Relaxed surfaces of BiBaSr2Br3 (P4/mmm)

Miller indices refer to the conventional cell with roughly a = 6.6 Å, c = 6.8 Å. A slab's termination, or an adsorbate's site, needn't be the most stable one. Unless it was free, the lattice is the bulk crystal's, which may come from another functional.

A (001) slab (2 Ba, 2 Bi, 6 Br and 4 Sr atoms), relaxed in r2SCAN with the first 7 atoms held:
14
Lattice="6.547 0 0 0 6.547 0 0 0 25.9193" pbc="T T F"
Bi 0 0 11.273
Sr 3.274 0 11.273
Sr 0 3.274 11.273
Br 3.274 3.274 11.273
Ba 0 0 14.646
Br 3.274 0 14.646
Br 0 3.274 14.646
Ba 0 0 7.945
Br 3.274 0 8.12
Br 0 3.274 8.12
Sr 3.274 0 17.806
Sr 0 3.274 17.806
Br 3.274 3.274 17.855
Bi 0 0 18.166

A (001) slab (4 Ba, 4 Bi, 12 Br and 8 Sr atoms), relaxed in r2SCAN:
28
Lattice="6.547 0 0 0 13.094 0 0 0 29.2924" pbc="T T F"
Ba 0 12.856 7.86
Br 3.274 0.256 8.04
Br 0 9.86 8.079
Sr 0 9.737 11.104
Bi 0 0.05 11.171
Sr 3.274 0.014 11.226
Bi 0 6.465 11.168
Br 3.274 9.827 11.341
Br 3.274 3.255 11.546
Sr 3.274 6.561 11.544
Sr 0 3.305 11.703
Br 3.274 0.01 14.541
Br 0 9.816 14.479
Ba 0 -0.001 14.646
Ba 0 6.546 14.647
Br 0 3.269 14.814
Br 3.274 6.557 14.751
Sr 0 9.852 17.589
Sr 3.274 0.014 17.748
Br 3.274 9.802 17.746
Br 3.274 3.28 17.951
Bi 0 6.597 18.122
Sr 3.274 6.561 18.067
Bi 0 13.012 18.124
Sr 0 3.19 18.188
Br 0 3.313 21.214
Br 3.274 6.803 21.252
Ba 0 6.309 21.433

A (100) slab (2 Ba, 2 Bi, 6 Br and 4 Sr atoms), relaxed in r2SCAN with the first 7 atoms held:
14
Lattice="6.547 0 0 0 6.7462 0 0 0 25.6205" pbc="T T F"
Sr 0 0 11.174
Br 3.274 0 11.174
Br 0 3.373 11.174
Bi 0 0 14.447
Sr 3.274 0 14.447
Ba 0 3.373 14.447
Br 3.274 3.373 14.447
Bi 0 0 7.832
Br 3.274 3.373 7.764
Ba 0 3.373 7.919
Sr 3.274 0 8.095
Sr 0 0 17.623
Br 3.274 0 17.576
Br 0 3.373 17.742

A (102) slab (4 Ba, 4 Bi, 12 Br and 8 Sr atoms), relaxed in r2SCAN with the first 14 atoms held:
28
Lattice="6.547 0 0 0 14.7297 0 0 0 26.2948" pbc="T T F"
Ba 0 1.545 10.899
Br 3.274 1.545 10.899
Bi 0 8.91 10.899
Sr 3.274 8.91 10.899
Sr 0 6 12.398
Br 3.274 6 12.398
Br 0 13.365 12.398
Bi 0 3.09 13.897
Sr 3.274 3.09 13.897
Ba 0 10.455 13.897
Br 3.274 10.455 13.897
Sr 0 0.18 15.396
Br 3.274 0.18 15.396
Br 0 7.545 15.396
Bi 0 14.65 7.792
Ba 0 7.174 8.042
Br 3.274 7.636 7.975
Sr 3.274 14.595 8.226
Br 3.274 11.772 9.636
Sr 0 12.028 9.642
Br 0 4.598 9.671
Br 3.274 4.66 16.613
Sr 3.274 11.984 16.696
Ba 0 4.428 16.928
Bi 0 12.05 17.001
Sr 0 9.141 17.996
Br 0 1.601 18.06
Br 3.274 9.159 18.28

A (101) slab (3 Ba, 3 Bi, 9 Br and 6 Sr atoms), relaxed in r2SCAN with the first 10 atoms held:
21
Lattice="6.547 0 0 0 9.4008 0 0 0 29.8948" pbc="T T F"
Br 0 0.141 12.598
Bi 0 4.841 12.598
Sr 3.274 4.841 12.598
Sr 0 2.561 14.947
Br 3.274 2.561 14.947
Ba 0 7.262 14.947
Br 3.274 7.262 14.947
Bi 0 0.282 17.297
Sr 3.274 0.282 17.297
Br 0 4.982 17.297
Bi 0 9.264 7.817
Sr 3.274 9.325 8.184
Ba 0 2.347 10.137
Br 3.274 2.554 10.153
Br 3.274 7.127 10.429
Sr 0 7.357 10.428
Br 3.274 7.307 19.332
Br 3.274 2.54 19.472
Sr 0 7.374 19.462
Ba 0 2.468 19.787
Br 0 9.349 21.651
